Relaxed structures from a DFT study of one N2 molecule on free-standing graphene with a divacancy whose 4 rim atoms are replaced by O

They can include metastable forms, forms that only their symmetry keeps from distorting, and reference structures, such as a clean host or a free molecule. Many lattices were held, and may come from another functional. Learned potentials proposed many of the starting structures, and made any amorphous part.

A sheet (66 C, 2 N and 4 O atoms), relaxed in r2SCAN+rVV10:
72
Lattice="14.7365 0 0 -7.3683 12.7622 0 0 0 14" pbc="T T F"
C 11.688 0.301 5.646
O 1.857 0.406 5.63
C 1.84 1.787 5.648
C 5.528 10.977 5.646
O 7.946 10.954 5.647
O 5.511 12.358 5.628
C -4.32 12.463 5.647
C 4.276 0.368 5.653
C 6.751 0.355 5.659
C 9.225 0.352 5.657
C 11.751 1.724 5.652
O -0.578 1.81 5.65
C 4.298 1.794 5.655
C 6.765 1.774 5.659
C 9.243 1.763 5.658
C 0.628 2.487 5.654
C 3.067 2.497 5.656
C 5.527 2.485 5.659
C 7.999 2.476 5.66
C 10.489 2.453 5.656
C 12.952 2.49 5.653
C -1.82 3.886 5.658
C 0.628 3.904 5.66
C 3.072 3.91 5.662
C 5.532 3.904 5.662
C 7.994 3.894 5.661
C 10.464 3.878 5.659
C -0.595 4.619 5.661
C 1.85 4.616 5.663
C 4.306 4.612 5.664
C 6.762 4.605 5.663
C 9.224 4.599 5.661
C 11.677 4.599 5.659
C -3.068 6.024 5.661
C -0.612 6.029 5.663
C 1.841 6.035 5.665
C 4.299 6.027 5.665
C 6.754 6.021 5.664
C 9.216 6.018 5.662
C -1.847 6.746 5.662
C 0.615 6.743 5.664
C 3.07 6.737 5.665
C 5.528 6.729 5.665
C 7.98 6.735 5.662
C 10.437 6.74 5.661
C 5.519 8.148 5.662
C 7.964 8.145 5.66
C -4.308 8.165 5.659
C -1.855 8.165 5.661
C 0.607 8.159 5.663
C 3.063 8.152 5.664
C -3.095 8.886 5.659
C -0.625 8.87 5.661
C 1.837 8.86 5.662
C 4.296 8.854 5.661
C 6.74 8.86 5.659
C 9.188 8.878 5.657
C -5.584 10.274 5.652
C -3.12 10.311 5.656
C -0.63 10.288 5.66
C 1.842 10.279 5.659
C 4.302 10.267 5.654
C 6.741 10.277 5.652
C -4.382 11.04 5.651
C -1.874 11.001 5.658
C 0.604 10.99 5.659
C 3.071 10.97 5.654
C -1.856 12.413 5.657
C 0.618 12.409 5.659
C 3.093 12.396 5.652
N 0.488 0.211 8.372
N 6.873 12.483 8.37

A sheet (66 C, 2 N and 4 O atoms), relaxed in r2SCAN+rVV10:
72
Lattice="14.7365 0 0 -7.3683 12.7622 0 0 0 14" pbc="T T F"
C 9.222 0.348 5.644
C 11.685 0.298 5.629
O 1.853 0.402 5.639
C 11.748 1.721 5.64
C 9.239 1.759 5.646
C 10.486 2.45 5.645
C 7.995 2.472 5.649
C 12.949 2.487 5.647
C 10.46 3.874 5.648
C 9.221 4.595 5.65
C 11.674 4.595 5.65
C 9.212 6.014 5.65
C 7.977 6.731 5.649
C 10.434 6.736 5.649
C 5.516 8.144 5.648
C 7.961 8.141 5.645
C -4.312 8.161 5.648
C -3.098 8.883 5.649
C 1.834 8.856 5.649
C 4.293 8.85 5.646
C 6.737 8.856 5.644
C 9.185 8.874 5.644
C -5.587 10.269 5.639
C -3.124 10.307 5.648
C -0.633 10.284 5.649
C 1.838 10.275 5.644
C 4.298 10.264 5.638
C 6.737 10.273 5.634
O 7.943 10.95 5.626
C -4.386 11.036 5.645
C -1.877 10.997 5.65
C 0.6 10.986 5.646
C 3.068 10.966 5.637
C 5.525 10.973 5.628
C 0.614 12.405 5.647
C 3.09 12.393 5.636
O 5.508 12.355 5.603
C -4.323 12.459 5.647
C 4.272 0.364 5.652
C 6.748 0.351 5.65
O -0.581 1.806 5.651
C 1.837 1.784 5.651
C 4.294 1.79 5.653
C 6.762 1.77 5.651
C 0.625 2.484 5.653
C 3.064 2.493 5.655
C 5.524 2.482 5.653
C -1.823 3.883 5.651
C 0.625 3.901 5.656
C 3.069 3.906 5.657
C 5.529 3.9 5.654
C 7.991 3.89 5.651
C -0.598 4.615 5.654
C 1.847 4.612 5.656
C 4.302 4.608 5.656
C 6.759 4.601 5.652
C -3.072 6.021 5.651
C -0.615 6.025 5.654
C 1.837 6.031 5.655
C 4.296 6.023 5.654
C 6.751 6.017 5.652
C -1.85 6.742 5.652
C 0.612 6.739 5.654
C 3.066 6.733 5.654
C 5.525 6.726 5.652
C 3.06 8.149 5.65
C -1.858 8.162 5.651
C 0.604 8.155 5.651
C -0.629 8.867 5.65
C -1.86 12.409 5.651
N -6.996 12.547 8.368
N 6.646 12.638 8.397

A sheet (66 C, 2 N and 4 O atoms), relaxed in r2SCAN+rVV10:
72
Lattice="14.7365 0 0 -7.3683 12.7622 0 0 0 14" pbc="T T F"
N 0.557 0.431 5.604
N 6.918 12.755 5.626
C 11.693 0.304 8.373
O 1.861 0.408 8.396
C 4.28 0.371 8.373
C 6.755 0.358 8.366
C 9.229 0.354 8.366
C 11.755 1.727 8.372
O -0.574 1.813 8.383
C 1.845 1.79 8.381
C 4.302 1.797 8.372
C 6.769 1.777 8.367
C 9.247 1.766 8.366
C 0.632 2.49 8.377
C 3.071 2.499 8.373
C 5.531 2.488 8.368
C 8.003 2.479 8.366
C 10.493 2.456 8.368
C 12.956 2.493 8.375
C -1.815 3.889 8.37
C 0.632 3.907 8.37
C 3.076 3.913 8.367
C 5.536 3.907 8.365
C 7.998 3.897 8.365
C 10.468 3.881 8.367
C -0.591 4.622 8.369
C 1.854 4.619 8.366
C 4.31 4.614 8.364
C 6.766 4.608 8.363
C 9.228 4.602 8.365
C 11.681 4.602 8.367
C -3.064 6.027 8.365
C -0.608 6.032 8.366
C 1.845 6.038 8.364
C 4.303 6.03 8.362
C 6.758 6.024 8.361
C 9.22 6.021 8.363
C -1.843 6.749 8.365
C 0.619 6.746 8.364
C 3.074 6.74 8.362
C 5.532 6.732 8.361
C 7.984 6.738 8.361
C 10.441 6.743 8.364
C 7.968 8.148 8.361
C -4.304 8.168 8.364
C -1.851 8.168 8.365
C 0.611 8.162 8.363
C 3.067 8.155 8.361
C 5.523 8.151 8.36
C -3.091 8.889 8.365
C -0.621 8.873 8.364
C 1.841 8.863 8.363
C 4.301 8.857 8.361
C 6.745 8.863 8.36
C 9.193 8.881 8.363
C -5.58 10.277 8.366
C -3.116 10.314 8.367
C -0.626 10.291 8.365
C 1.846 10.282 8.364
C 4.306 10.27 8.364
C 6.745 10.28 8.363
C -4.378 11.043 8.37
C -1.87 11.004 8.367
C 0.608 10.993 8.365
C 3.075 10.973 8.366
C 5.533 10.98 8.368
O 7.951 10.957 8.363
C -1.852 12.415 8.368
C 0.622 12.412 8.365
C 3.097 12.399 8.368
O 5.516 12.362 8.384
C -4.315 12.466 8.378
